Relaxed surfaces of MgO (P63/mmc)

Miller indices refer to the conventional cell with roughly a = 3.0 Å, c = 24.5 Å. A slab's termination, or an adsorbate's site, needn't be the most stable one. Unless it was free, the lattice is the bulk crystal's, which may come from another functional.

A (21-30) slab (80 Mg and 80 O atoms), relaxed in RPBE with the first 94 atoms held:
160
Lattice="8.015 0 0 0 25.0862 0 0 0 24.5665" pbc="T T F"
O 1.145 1.242 10.135
Mg 1.145 4.967 10.135
Mg 1.145 7.576 10.135
O 1.145 11.301 10.135
Mg 1.145 15.028 10.135
O 1.145 18.815 10.135
Mg 1.145 22.602 10.135
Mg 2.862 2.485 10.465
O 2.862 6.272 10.465
Mg 2.862 10.058 10.465
O 2.862 13.785 10.465
Mg 2.862 17.51 10.465
Mg 2.862 20.119 10.465
O 2.862 23.844 10.465
Mg 4.58 0 10.796
O 4.58 3.728 10.796
O 4.58 8.815 10.796
Mg 4.58 12.543 10.796
O 4.58 16.271 10.796
O 4.58 21.359 10.796
O 6.297 1.242 11.126
Mg 6.297 4.967 11.126
Mg 6.297 7.576 11.126
O 6.297 11.301 11.126
Mg 6.297 15.028 11.126
O 6.297 18.815 11.126
Mg 6.297 22.602 11.126
Mg 0 2.485 11.457
O 0 6.272 11.457
Mg 0 10.058 11.457
O 0 13.785 11.457
Mg 0 17.51 11.457
Mg 0 20.119 11.457
O 0 23.844 11.457
Mg 1.717 0 11.787
O 1.717 3.728 11.787
O 1.717 8.815 11.787
Mg 1.717 12.543 11.787
O 1.717 16.271 11.787
O 1.717 21.359 11.787
O 3.435 1.242 12.118
Mg 3.435 4.967 12.118
Mg 3.435 7.576 12.118
O 3.435 11.301 12.118
Mg 3.435 15.028 12.118
O 3.435 18.815 12.118
Mg 3.435 22.602 12.118
Mg 5.152 2.485 12.449
O 5.152 6.272 12.449
Mg 5.152 10.058 12.449
O 5.152 13.785 12.449
Mg 5.152 17.51 12.449
Mg 5.152 20.119 12.449
O 5.152 23.844 12.449
Mg 6.87 0 12.779
O 6.87 3.728 12.779
O 6.87 8.815 12.779
Mg 6.87 12.543 12.779
O 6.87 16.271 12.779
O 6.87 21.359 12.779
O 0.572 1.242 13.11
Mg 0.572 4.967 13.11
Mg 0.572 7.576 13.11
O 0.572 11.301 13.11
Mg 0.572 15.028 13.11
O 0.572 18.815 13.11
Mg 0.572 22.602 13.11
Mg 2.29 2.485 13.44
O 2.29 6.272 13.44
Mg 2.29 10.058 13.44
O 2.29 13.785 13.44
Mg 2.29 17.51 13.44
Mg 2.29 20.119 13.44
O 2.29 23.844 13.44
Mg 4.007 0 13.771
O 4.007 3.728 13.771
O 4.007 8.815 13.771
Mg 4.007 12.543 13.771
O 4.007 16.271 13.771
O 4.007 21.359 13.771
O 5.725 1.242 14.101
Mg 5.725 4.967 14.101
Mg 5.725 7.576 14.101
O 5.725 11.301 14.101
Mg 5.725 15.028 14.101
O 5.725 18.815 14.101
Mg 5.725 22.602 14.101
Mg 7.442 2.485 14.432
O 7.442 6.272 14.432
Mg 7.442 10.058 14.432
O 7.442 13.785 14.432
Mg 7.442 17.51 14.432
Mg 7.442 20.119 14.432
O 7.442 23.844 14.432
O 2.095 18.815 7.253
Mg 3.508 17.404 7.68
Mg 3.508 20.225 7.68
O 5.146 16.124 7.868
O 5.146 21.506 7.868
O 7.141 18.815 8.248
Mg 6.794 14.883 8.289
Mg 6.794 22.746 8.289
O 0.507 13.669 8.519
Mg 0.721 17.566 8.474
Mg 0.721 20.064 8.474
O 0.507 23.96 8.519
Mg 2.195 0.094 8.937
Mg 2.195 12.449 8.937
O 2.331 16.289 8.871
O 2.331 21.34 8.871
O 4.181 18.815 9.091
O 3.929 1.354 9.166
O 3.929 11.189 9.166
Mg 4.063 15.084 9.228
Mg 4.063 22.545 9.228
Mg 5.882 17.52 9.292
Mg 5.882 20.109 9.292
Mg 5.609 2.569 9.597
Mg 5.609 9.975 9.597
O 5.727 13.772 9.554
O 5.727 23.857 9.554
O 7.495 16.237 9.744
O 7.495 21.392 9.744
O 7.398 3.866 9.816
O 7.398 8.677 9.816
Mg 7.472 12.594 9.866
Mg 7.472 25.035 9.866
Mg 1.116 0.051 14.7
Mg 1.116 12.492 14.7
O 1.093 3.694 14.822
O 1.093 8.849 14.822
O 1.19 16.409 14.751
O 1.19 21.22 14.751
O 2.861 1.229 15.013
O 2.861 11.314 15.013
Mg 2.978 15.112 14.97
Mg 2.978 22.518 14.97
Mg 4.525 2.541 15.339
Mg 2.705 4.977 15.275
Mg 2.705 7.566 15.275
Mg 4.525 10.002 15.339
O 4.658 13.897 15.4
O 4.658 23.733 15.4
O 4.406 6.272 15.476
Mg 6.393 12.637 15.63
Mg 6.393 24.992 15.63
O 6.257 3.746 15.696
O 6.257 8.797 15.696
O 0.065 1.126 16.048
O 0.065 11.417 16.048
Mg 7.867 5.023 16.092
Mg 7.867 7.52 16.092
Mg 1.793 2.34 16.277
O 1.447 6.272 16.319
Mg 1.793 10.203 16.277
O 3.441 3.581 16.699
O 3.441 8.962 16.699
Mg 5.08 4.861 16.887
Mg 5.08 7.682 16.887
O 6.493 6.272 17.313

A (21-30) slab (80 Mg and 80 O atoms), relaxed in RPBE with the first 113 atoms held:
160
Lattice="8.015 0 0 0 25.0862 0 0 0 24.5665" pbc="T T F"
O 2.095 18.815 6.003
Mg 3.508 17.404 6.43
Mg 3.508 20.225 6.43
O 5.146 16.124 6.618
O 5.146 21.506 6.618
Mg 6.794 14.883 7.039
O 7.141 18.815 6.998
Mg 6.794 22.746 7.039
Mg 0.721 17.566 7.224
Mg 0.721 20.064 7.224
O 0.507 13.669 7.269
O 0.507 23.96 7.269
O 2.331 16.289 7.621
O 2.331 21.34 7.621
Mg 2.195 0.094 7.687
Mg 2.195 12.449 7.687
O 4.181 18.815 7.841
O 3.929 1.354 7.916
O 3.929 11.189 7.916
Mg 4.063 15.084 7.978
Mg 5.882 17.52 8.042
Mg 5.882 20.109 8.042
Mg 4.063 22.545 7.978
Mg 5.609 2.569 8.347
Mg 5.609 9.975 8.347
O 5.727 13.772 8.304
O 5.727 23.857 8.304
O 7.495 16.237 8.494
O 7.495 21.392 8.494
O 7.398 3.866 8.566
O 7.398 8.677 8.566
Mg 7.472 12.594 8.616
Mg 7.472 25.035 8.616
O 1.145 1.242 8.885
Mg 1.145 4.967 8.885
Mg 1.145 7.576 8.885
O 1.145 11.301 8.885
Mg 1.145 15.028 8.885
O 1.145 18.815 8.885
Mg 1.145 22.602 8.885
Mg 2.862 2.485 9.215
O 2.862 6.272 9.215
Mg 2.862 10.058 9.215
O 2.862 13.785 9.215
Mg 2.862 17.51 9.215
Mg 2.862 20.119 9.215
O 2.862 23.844 9.215
Mg 4.58 0 9.546
O 4.58 3.728 9.546
O 4.58 8.815 9.546
Mg 4.58 12.543 9.546
O 4.58 16.271 9.546
O 4.58 21.359 9.546
O 6.297 1.242 9.876
Mg 6.297 4.967 9.876
Mg 6.297 7.576 9.876
O 6.297 11.301 9.876
Mg 6.297 15.028 9.876
O 6.297 18.815 9.876
Mg 6.297 22.602 9.876
Mg 0 2.485 10.207
O 0 6.272 10.207
Mg 0 10.058 10.207
O 0 13.785 10.207
Mg 0 17.51 10.207
Mg 0 20.119 10.207
O 0 23.844 10.207
Mg 1.717 0 10.537
O 1.717 3.728 10.537
O 1.717 8.815 10.537
Mg 1.717 12.543 10.537
O 1.717 16.271 10.537
O 1.717 21.359 10.537
O 3.435 1.242 10.868
Mg 3.435 4.967 10.868
Mg 3.435 7.576 10.868
O 3.435 11.301 10.868
Mg 3.435 15.028 10.868
O 3.435 18.815 10.868
Mg 3.435 22.602 10.868
Mg 5.152 2.485 11.199
O 5.152 6.272 11.199
Mg 5.152 10.058 11.199
O 5.152 13.785 11.199
Mg 5.152 17.51 11.199
Mg 5.152 20.119 11.199
O 5.152 23.844 11.199
Mg 6.87 0 11.529
O 6.87 3.728 11.529
O 6.87 8.815 11.529
Mg 6.87 12.543 11.529
O 6.87 16.271 11.529
O 6.87 21.359 11.529
O 0.572 1.242 11.86
Mg 0.572 4.967 11.86
Mg 0.572 7.576 11.86
O 0.572 11.301 11.86
Mg 0.572 15.028 11.86
O 0.572 18.815 11.86
Mg 0.572 22.602 11.86
Mg 2.29 2.485 12.19
O 2.29 6.272 12.19
Mg 2.29 10.058 12.19
O 2.29 13.785 12.19
Mg 2.29 17.51 12.19
Mg 2.29 20.119 12.19
O 2.29 23.844 12.19
Mg 4.007 0 12.521
O 4.007 3.728 12.521
O 4.007 8.815 12.521
Mg 4.007 12.543 12.521
O 4.007 16.271 12.521
O 4.007 21.359 12.521
Mg 5.678 4.942 12.812
Mg 5.678 7.601 12.812
Mg 5.684 14.972 12.786
Mg 5.684 22.657 12.786
O 5.711 1.224 12.935
O 5.711 11.319 12.935
Mg 7.555 17.455 13.043
O 6.102 18.815 12.999
Mg 7.555 20.174 13.043
O 7.313 6.272 13.098
O 7.448 13.802 13.104
O 7.448 23.828 13.104
Mg 7.403 2.461 13.338
Mg 7.403 10.082 13.338
Mg 1.117 0.049 13.431
Mg 1.117 12.494 13.431
O 1.235 16.369 13.468
O 1.235 21.26 13.468
O 1.065 3.69 13.603
O 1.065 8.853 13.603
Mg 2.972 15.119 13.72
Mg 2.972 22.51 13.72
O 2.848 1.231 13.764
O 2.848 11.312 13.764
Mg 2.668 4.978 14.049
Mg 2.668 7.566 14.049
Mg 4.5 2.53 14.107
Mg 4.5 10.014 14.107
O 4.655 13.898 14.14
O 4.655 23.732 14.14
O 4.339 6.272 14.263
Mg 6.396 12.694 14.379
Mg 6.396 24.935 14.379
O 6.221 3.743 14.467
O 6.221 8.8 14.467
O 0.066 1.086 14.82
Mg 7.811 5.031 14.82
Mg 7.811 7.512 14.82
O 0.066 11.458 14.82
Mg 1.79 2.329 15.045
O 1.38 6.272 15.035
Mg 1.79 10.214 15.045
O 3.415 3.575 15.462
O 3.415 8.968 15.462
Mg 5.045 4.866 15.64
Mg 5.045 7.677 15.64
O 6.466 6.272 16.048

A (21-30) slab with H added as an adsorbate (1 H, 80 Mg and 80 O atoms), relaxed in RPBE with the first 113 atoms held:
161
Lattice="8.015 0 0 0 25.0862 0 0 0 24.5665" pbc="T T F"
O 2.095 18.815 6.003
Mg 3.508 17.404 6.43
Mg 3.508 20.225 6.43
O 5.146 16.124 6.618
O 5.146 21.506 6.618
Mg 6.794 14.883 7.039
O 7.141 18.815 6.998
Mg 6.794 22.746 7.039
Mg 0.721 17.566 7.224
Mg 0.721 20.064 7.224
O 0.507 13.669 7.269
O 0.507 23.96 7.269
O 2.331 16.289 7.621
O 2.331 21.34 7.621
Mg 2.195 0.094 7.687
Mg 2.195 12.449 7.687
O 4.181 18.815 7.841
O 3.929 1.354 7.916
O 3.929 11.189 7.916
Mg 4.063 15.084 7.978
Mg 5.882 17.52 8.042
Mg 5.882 20.109 8.042
Mg 4.063 22.545 7.978
Mg 5.609 2.569 8.347
Mg 5.609 9.975 8.347
O 5.727 13.772 8.304
O 5.727 23.857 8.304
O 7.495 16.237 8.494
O 7.495 21.392 8.494
O 7.398 3.866 8.566
O 7.398 8.677 8.566
Mg 7.472 12.594 8.616
Mg 7.472 25.035 8.616
O 1.145 1.242 8.885
Mg 1.145 4.967 8.885
Mg 1.145 7.576 8.885
O 1.145 11.301 8.885
Mg 1.145 15.028 8.885
O 1.145 18.815 8.885
Mg 1.145 22.602 8.885
Mg 2.862 2.485 9.215
O 2.862 6.272 9.215
Mg 2.862 10.058 9.215
O 2.862 13.785 9.215
Mg 2.862 17.51 9.215
Mg 2.862 20.119 9.215
O 2.862 23.844 9.215
Mg 4.58 0 9.546
O 4.58 3.728 9.546
O 4.58 8.815 9.546
Mg 4.58 12.543 9.546
O 4.58 16.271 9.546
O 4.58 21.359 9.546
O 6.297 1.242 9.876
Mg 6.297 4.967 9.876
Mg 6.297 7.576 9.876
O 6.297 11.301 9.876
Mg 6.297 15.028 9.876
O 6.297 18.815 9.876
Mg 6.297 22.602 9.876
Mg 0 2.485 10.207
O 0 6.272 10.207
Mg 0 10.058 10.207
O 0 13.785 10.207
Mg 0 17.51 10.207
Mg 0 20.119 10.207
O 0 23.844 10.207
Mg 1.717 0 10.537
O 1.717 3.728 10.537
O 1.717 8.815 10.537
Mg 1.717 12.543 10.537
O 1.717 16.271 10.537
O 1.717 21.359 10.537
O 3.435 1.242 10.868
Mg 3.435 4.967 10.868
Mg 3.435 7.576 10.868
O 3.435 11.301 10.868
Mg 3.435 15.028 10.868
O 3.435 18.815 10.868
Mg 3.435 22.602 10.868
Mg 5.152 2.485 11.199
O 5.152 6.272 11.199
Mg 5.152 10.058 11.199
O 5.152 13.785 11.199
Mg 5.152 17.51 11.199
Mg 5.152 20.119 11.199
O 5.152 23.844 11.199
Mg 6.87 0 11.529
O 6.87 3.728 11.529
O 6.87 8.815 11.529
Mg 6.87 12.543 11.529
O 6.87 16.271 11.529
O 6.87 21.359 11.529
O 0.572 1.242 11.86
Mg 0.572 4.967 11.86
Mg 0.572 7.576 11.86
O 0.572 11.301 11.86
Mg 0.572 15.028 11.86
O 0.572 18.815 11.86
Mg 0.572 22.602 11.86
Mg 2.29 2.485 12.19
O 2.29 6.272 12.19
Mg 2.29 10.058 12.19
O 2.29 13.785 12.19
Mg 2.29 17.51 12.19
Mg 2.29 20.119 12.19
O 2.29 23.844 12.19
Mg 4.007 0 12.521
O 4.007 3.728 12.521
O 4.007 8.815 12.521
Mg 4.007 12.543 12.521
O 4.007 16.271 12.521
O 4.007 21.359 12.521
Mg 5.698 4.927 12.78
Mg 5.698 7.616 12.78
Mg 5.68 14.977 12.783
Mg 5.68 22.652 12.783
O 5.707 1.232 12.944
O 5.707 11.311 12.944
Mg 7.554 17.457 13.043
O 6.101 18.815 12.998
Mg 7.554 20.173 13.043
O 7.449 13.793 13.111
O 7.449 23.836 13.111
O 7.369 6.272 13.156
Mg 7.402 2.44 13.321
Mg 7.402 10.104 13.321
Mg 1.115 0.039 13.432
Mg 1.115 12.504 13.432
O 1.234 16.365 13.47
O 1.234 21.264 13.47
O 1.06 3.749 13.629
O 1.06 8.795 13.629
Mg 2.966 15.127 13.721
Mg 2.966 22.502 13.721
O 2.844 1.255 13.773
O 2.844 11.289 13.773
Mg 2.782 4.911 13.909
Mg 2.782 7.632 13.909
Mg 4.501 2.502 14.121
Mg 4.501 10.041 14.121
O 4.651 13.889 14.14
O 4.651 23.74 14.14
O 4.329 6.272 14.277
Mg 6.387 12.706 14.386
Mg 6.387 24.924 14.386
O 6.2 3.741 14.456
O 6.2 8.802 14.456
O 0.066 1.106 14.816
Mg 7.751 4.984 14.797
Mg 7.751 7.56 14.797
O 0.066 11.437 14.816
Mg 1.773 2.329 15.059
Mg 1.773 10.214 15.059
O 1.407 6.272 15.166
O 3.403 3.614 15.456
O 3.403 8.929 15.456
Mg 5.045 4.86 15.65
Mg 5.045 7.683 15.65
O 6.516 6.272 16.026
H 1.736 6.272 16.08

A (21-30) slab with H added as an adsorbate (1 H, 80 Mg and 80 O atoms), relaxed in RPBE with the first 113 atoms held:
161
Lattice="8.015 0 0 0 25.0862 0 0 0 24.5665" pbc="T T F"
O 2.095 18.815 6.003
Mg 3.508 17.404 6.43
Mg 3.508 20.225 6.43
O 5.146 16.124 6.618
O 5.146 21.506 6.618
Mg 6.794 14.883 7.039
O 7.141 18.815 6.998
Mg 6.794 22.746 7.039
Mg 0.721 17.566 7.224
Mg 0.721 20.064 7.224
O 0.507 13.669 7.269
O 0.507 23.96 7.269
O 2.331 16.289 7.621
O 2.331 21.34 7.621
Mg 2.195 0.094 7.687
Mg 2.195 12.449 7.687
O 4.181 18.815 7.841
O 3.929 1.354 7.916
O 3.929 11.189 7.916
Mg 4.063 15.084 7.978
Mg 5.882 17.52 8.042
Mg 5.882 20.109 8.042
Mg 4.063 22.545 7.978
Mg 5.609 2.569 8.347
Mg 5.609 9.975 8.347
O 5.727 13.772 8.304
O 5.727 23.857 8.304
O 7.495 16.237 8.494
O 7.495 21.392 8.494
O 7.398 3.866 8.566
O 7.398 8.677 8.566
Mg 7.472 12.594 8.616
Mg 7.472 25.035 8.616
O 1.145 1.242 8.885
Mg 1.145 4.967 8.885
Mg 1.145 7.576 8.885
O 1.145 11.301 8.885
Mg 1.145 15.028 8.885
O 1.145 18.815 8.885
Mg 1.145 22.602 8.885
Mg 2.862 2.485 9.215
O 2.862 6.272 9.215
Mg 2.862 10.058 9.215
O 2.862 13.785 9.215
Mg 2.862 17.51 9.215
Mg 2.862 20.119 9.215
O 2.862 23.844 9.215
Mg 4.58 0 9.546
O 4.58 3.728 9.546
O 4.58 8.815 9.546
Mg 4.58 12.543 9.546
O 4.58 16.271 9.546
O 4.58 21.359 9.546
O 6.297 1.242 9.876
Mg 6.297 4.967 9.876
Mg 6.297 7.576 9.876
O 6.297 11.301 9.876
Mg 6.297 15.028 9.876
O 6.297 18.815 9.876
Mg 6.297 22.602 9.876
Mg 0 2.485 10.207
O 0 6.272 10.207
Mg 0 10.058 10.207
O 0 13.785 10.207
Mg 0 17.51 10.207
Mg 0 20.119 10.207
O 0 23.844 10.207
Mg 1.717 0 10.537
O 1.717 3.728 10.537
O 1.717 8.815 10.537
Mg 1.717 12.543 10.537
O 1.717 16.271 10.537
O 1.717 21.359 10.537
O 3.435 1.242 10.868
Mg 3.435 4.967 10.868
Mg 3.435 7.576 10.868
O 3.435 11.301 10.868
Mg 3.435 15.028 10.868
O 3.435 18.815 10.868
Mg 3.435 22.602 10.868
Mg 5.152 2.485 11.199
O 5.152 6.272 11.199
Mg 5.152 10.058 11.199
O 5.152 13.785 11.199
Mg 5.152 17.51 11.199
Mg 5.152 20.119 11.199
O 5.152 23.844 11.199
Mg 6.87 0 11.529
O 6.87 3.728 11.529
O 6.87 8.815 11.529
Mg 6.87 12.543 11.529
O 6.87 16.271 11.529
O 6.87 21.359 11.529
O 0.572 1.242 11.86
Mg 0.572 4.967 11.86
Mg 0.572 7.576 11.86
O 0.572 11.301 11.86
Mg 0.572 15.028 11.86
O 0.572 18.815 11.86
Mg 0.572 22.602 11.86
Mg 2.29 2.485 12.19
O 2.29 6.272 12.19
Mg 2.29 10.058 12.19
O 2.29 13.785 12.19
Mg 2.29 17.51 12.19
Mg 2.29 20.119 12.19
O 2.29 23.844 12.19
Mg 4.007 0 12.521
O 4.007 3.728 12.521
O 4.007 8.815 12.521
Mg 4.007 12.543 12.521
O 4.007 16.271 12.521
O 4.007 21.359 12.521
Mg 5.678 4.943 12.811
Mg 5.678 7.6 12.811
Mg 5.691 14.951 12.795
Mg 5.691 22.678 12.795
O 5.712 1.22 12.936
O 5.712 11.323 12.936
O 7.312 6.272 13.101
O 7.446 13.807 13.104
Mg 7.673 17.379 13.113
Mg 7.673 20.25 13.113
O 7.446 23.822 13.104
O 6.159 18.815 13.198
Mg 7.403 2.465 13.335
Mg 7.403 10.078 13.335
Mg 1.12 0.053 13.433
Mg 1.12 12.49 13.433
O 1.277 16.324 13.471
O 1.277 21.306 13.471
O 1.065 3.688 13.605
O 1.065 8.855 13.605
Mg 2.987 15.097 13.732
Mg 2.987 22.532 13.732
O 2.849 1.228 13.765
O 2.849 11.315 13.765
H 5.478 18.815 13.897
Mg 2.668 4.979 14.048
Mg 2.668 7.564 14.048
Mg 4.5 2.531 14.107
Mg 4.5 10.012 14.107
O 4.657 13.895 14.145
O 4.657 23.735 14.145
O 4.339 6.272 14.264
Mg 6.404 12.684 14.386
Mg 6.404 24.945 14.385
O 6.221 3.742 14.467
O 6.221 8.801 14.467
O 0.066 1.084 14.82
Mg 7.811 5.031 14.821
Mg 7.811 7.512 14.821
O 0.066 11.459 14.82
Mg 1.792 2.332 15.047
O 1.379 6.272 15.036
Mg 1.792 10.211 15.047
O 3.415 3.574 15.462
O 3.415 8.969 15.462
Mg 5.044 4.866 15.64
Mg 5.045 7.677 15.64
O 6.466 6.272 16.049
